Relaxed crystal structures

CuBi (Pmma), relaxed in optB86b-vdW:
{"group": "Pmma", "cell": {"a": 5.167, "b": 4.225, "c": 7.963}, "sites": [["Cu", "2a", 0, 0, 0], ["Cu", "2f", 0.25, 0.5, 0.0806], ["Bi", "2e", 0.25, 0, 0.3203], ["Bi", "2f", 0.25, 0.5, 0.7411]]}

CuBi (Cmcm), relaxed in optB86b-vdW:
{"group": "Cmcm", "cell": {"a": 3.312, "b": 15.831, "c": 3.53}, "sites": [["Cu", "4c", 0, 0.7579, 0.25], ["Bi", "4c", 0, 0.1057, 0.25]]}

LiBi (Cmcm), no spin, relaxed in optB86b-vdW:
{"group": "Cmcm", "cell": {"a": 3.367, "b": 10.41, "c": 5.874}, "sites": [["Li", "4c", 0, 0.7974, 0.25], ["Bi", "4c", 0, 0.0681, 0.25]]}

CuBi (R-3m), relaxed in optB86b-vdW:
{"group": "R-3m", "cell": {"a": 4.152, "c": 18.211}, "sites": [["Cu", "6c", 0, 0, 0.339], ["Bi", "6c", 0, 0, 0.0902]]}

CuBi2 (P-3m1), no spin, relaxed in optB86b-vdW:
{"group": "P-3m1", "cell": {"a": 4.222, "c": 10.401}, "sites": [["Cu", "2d", "1/3", "2/3", -0.0108], ["Bi", "2c", 0, 0, 0.1559], ["Bi", "2d", "1/3", "2/3", 0.4121]]}

CuBi (P-3), relaxed in optB86b-vdW:
{"group": "P-3", "cell": {"a": 4.412, "c": 27.762}, "sites": [["Cu", "6g", 0.3298, 0.0001, 0.0374], ["Cu", "2d", "1/3", "2/3", 0.1107], ["Cu", "2d", "2/3", "1/3", 0.1106], ["Bi", "2c", 0, 0, 0.1533], ["Bi", "2d", "1/3", "2/3", 0.2442], ["Bi", "2d", "2/3", "1/3", 0.3067], ["Bi", "2c", 0, 0, 0.394], ["Bi", "2d", "1/3", "2/3", 0.4559]]}

Bi (P-3m1), no spin, relaxed in optB86b-vdW:
{"group": "P-3m1", "cell": {"a": 4.327, "c": 4.579}, "sites": [["Bi", "2d", "1/3", "2/3", 0.1937]]}

Cu8Bi (P-31m), no spin, relaxed in optB86b-vdW:
{"group": "P-31m", "cell": {"a": 4.656, "c": 6.49}, "sites": [["Bi", "1a", 0, 0, 0], ["Cu", "2c", "1/3", "2/3", 0], ["Cu", "6k", 0.3477, 0, 0.3468]]}

CuBi (R-3), relaxed in LDA:
{"group": "R-3", "cell": {"a": 4.356, "c": 208.559}, "sites": [["Cu", "18f", 0.3385, 0, 0.0048], ["Cu", "6c", 0, 0, 0.3545], ["Cu", "6c", 0, 0, 0.6878], ["Cu", "18f", 0.6674, 0, 0.0307], ["Cu", "18f", 0.3284, -0.0003, 0.0403], ["Cu", "6c", 0, 0, 0.383], ["Cu", "6c", 0, 0, 0.7163], ["Bi", "6c", 0, 0, 0.0158], ["Bi", "6c", 0, 0, 0.0551], ["Bi", "6c", 0, 0, 0.4001], ["Bi", "6c", 0, 0, 0.7416], ["Bi", "6c", 0, 0, 0.086], ["Bi", "6c", 0, 0, 0.4275], ["Bi", "6c", 0, 0, 0.7719], ["Bi", "6c", 0, 0, 0.1133], ["Bi", "6c", 0, 0, 0.4577], ["Bi", "6c", 0, 0, 0.7991], ["Bi", "6c", 0, 0, 0.1435], ["Bi", "6c", 0, 0, 0.4849], ["Bi", "6c", 0, 0, 0.8293]]}

CuBi (P3), relaxed in LDA:
{"group": "P3", "cell": {"a": 8.907, "c": 25.75}, "sites": [["Cu", "1a", 0, 0, 0], ["Cu", "3d", 0.078, 0.3091, -0.0001], ["Cu", "3d", 0.15, 0.6143, -0.0005], ["Cu", "3d", 0.3059, 0.2307, -0.0004], ["Cu", "3d", 0.5373, 0.153, -0.0016], ["Cu", "1b", "1/3", "2/3", 0.0746], ["Cu", "3d", 0.4103, 0.9739, 0.0798], ["Cu", "3d", 0.4893, 0.2857, 0.0761], ["Cu", "3d", 0.6404, 0.8973, 0.0808], ["Cu", "3d", 0.8729, 0.8226, 0.0789], ["Cu", "1b", "1/3", "2/3", 0.9249], ["Cu", "3d", 0.4088, 0.9737, 0.9182], ["Cu", "3d", 0.4891, 0.284, 0.9208], ["Cu", "3d", 0.6407, 0.8981, 0.9186], ["Cu", "3d", 0.8712, 0.8227, 0.9218], ["Cu", "1a", 0, 0, 0.1594], ["Bi", "1b", "1/3", "2/3", 0.1729], ["Bi", "3d", 0.78, 0.6329, 0.1682], ["Bi", "1c", "2/3", "1/3", 0.2535], ["Bi", "3d", 0.1856, 0.3147, 0.2318], ["Bi", "1a", 0, 0, 0.3197], ["Bi", "3d", 0.4715, -0.0183, 0.3167], ["Bi", "1b", "1/3", "2/3", 0.3935], ["Bi", "3d", 0.8463, 0.6595, 0.3827], ["Bi", "1c", "2/3", "1/3", 0.4664], ["Bi", "3d", 0.1516, 0.3261, 0.4659], ["Bi", "1a", 0, 0, 0.5361], ["Bi", "3d", 0.5098, -0.0017, 0.5324], ["Bi", "1b", "1/3", "2/3", 0.6131], ["Bi", "3d", 0.8259, 0.6665, 0.6145], ["Bi", "1c", "2/3", "1/3", 0.6812], ["Bi", "3d", 0.1748, 0.3354, 0.6818], ["Bi", "1a", 0, 0, 0.7601], ["Bi", "3d", 0.496, 0.0042, 0.7628], ["Bi", "1b", "1/3", "2/3", 0.8267], ["Bi", "3d", 0.8417, 0.6716, 0.8298]]}

CuBi (P63/m), relaxed in optB86b-vdW:
{"group": "P6_3/m", "cell": {"a": 8.72, "c": 4.138}, "sites": [["Cu", "6h", 0.1382, 0.1893, 0.25], ["Bi", "6h", 0.4232, 0.1053, 0.25]]}

CuBi (P21/c), relaxed in optB86b-vdW:
{"group": "P2_1/c", "cell": {"a": 34.108, "b": 5.011, "c": 4.438, "beta": 89}, "sites": [["Cu", "4e", 0.0307, 0.1255, 0.4157], ["Cu", "4e", 0.0303, 0.6229, 0.4093], ["Cu", "4e", 0.0926, 0.1278, 0.7351], ["Cu", "4e", 0.0903, 0.6294, 0.7365], ["Bi", "4e", 0.1642, 0.0274, 0.0513], ["Bi", "4e", 0.264, 0.9602, 0.0388], ["Bi", "4e", 0.3568, 0.0381, 0.0232], ["Bi", "4e", 0.453, 0.9599, 0.0073]]}

CuBi (P21/c), relaxed in LDA:
{"group": "P2_1/c", "cell": {"a": 33.472, "b": 4.878, "c": 4.362, "beta": 89.05}, "sites": [["Cu", "4e", 0.0305, 0.1253, 0.4134], ["Cu", "4e", 0.0303, 0.6232, 0.4083], ["Cu", "4e", 0.0919, 0.1285, 0.7301], ["Cu", "4e", 0.0901, 0.6296, 0.7329], ["Bi", "4e", 0.1632, 0.0196, 0.0282], ["Bi", "4e", 0.2631, 0.9647, 0.0353], ["Bi", "4e", 0.3565, 0.0334, 0.0194], ["Bi", "4e", 0.4527, 0.9644, 0.0067]]}

CuBi (P21/c), relaxed in LDA:
{"group": "P2_1/c", "cell": {"a": 83.834, "b": 4.876, "c": 4.375, "beta": 89.94}, "sites": [["Cu", "4e", 0.0121, 0.1253, 0.4116], ["Cu", "4e", 0.0122, 0.6249, 0.4121], ["Cu", "4e", 0.0364, 0.1249, 0.7345], ["Cu", "4e", 0.0364, 0.6248, 0.736], ["Cu", "4e", 0.0606, 0.1247, 0.0576], ["Cu", "4e", 0.0606, 0.6257, 0.0584], ["Cu", "4e", 0.0848, 0.1237, 0.3823], ["Cu", "4e", 0.0849, 0.6243, 0.3805], ["Cu", "4e", 0.109, 0.1298, 0.703], ["Cu", "4e", 0.109, 0.6302, 0.7075], ["Bi", "4e", 0.1378, 0.0156, -0.0318], ["Bi", "4e", 0.1778, 0.9639, 0.002], ["Bi", "4e", 0.215, 0.0343, 0.0014], ["Bi", "4e", 0.2534, 0.963, 0.0019], ["Bi", "4e", 0.2912, 0.0358, 0.0013], ["Bi", "4e", 0.3292, 0.9637, 0.0012], ["Bi", "4e", 0.3671, 0.0364, 0.0008], ["Bi", "4e", 0.4051, 0.9638, 0.0007], ["Bi", "4e", 0.443, 0.0364, 0.0004], ["Bi", "4e", 0.4811, 0.9637, 0.0001]]}

CuBi (P21/c), relaxed in optB86b-vdW:
{"group": "P2_1/c", "cell": {"a": 25.125, "b": 5.001, "c": 4.458, "beta": 88.12}, "sites": [["Cu", "4e", -0.0011, 0.1217, 0.2501], ["Cu", "4e", 0.0817, 0.1337, 0.5551], ["Cu", "4e", 0.0837, 0.6306, 0.5636], ["Bi", "4e", 0.1793, -0.0138, 0.7616], ["Bi", "4e", 0.3086, 0.9632, 1.0396], ["Bi", "4e", 0.4335, 0.0378, 0.9988]]}

CuBi (P21/c), relaxed in optB86b-vdW:
{"group": "P2_1/c", "cell": {"a": 16.357, "b": 5, "c": 4.477, "beta": 87.5}, "sites": [["Cu", "4e", 0.0709, 0.1277, 0.4002], ["Cu", "4e", 0.0567, 0.6356, 0.387], ["Bi", "4e", 0.2094, 0.0151, 1.016], ["Bi", "4e", 0.4067, 1.0354, 0.5132]]}
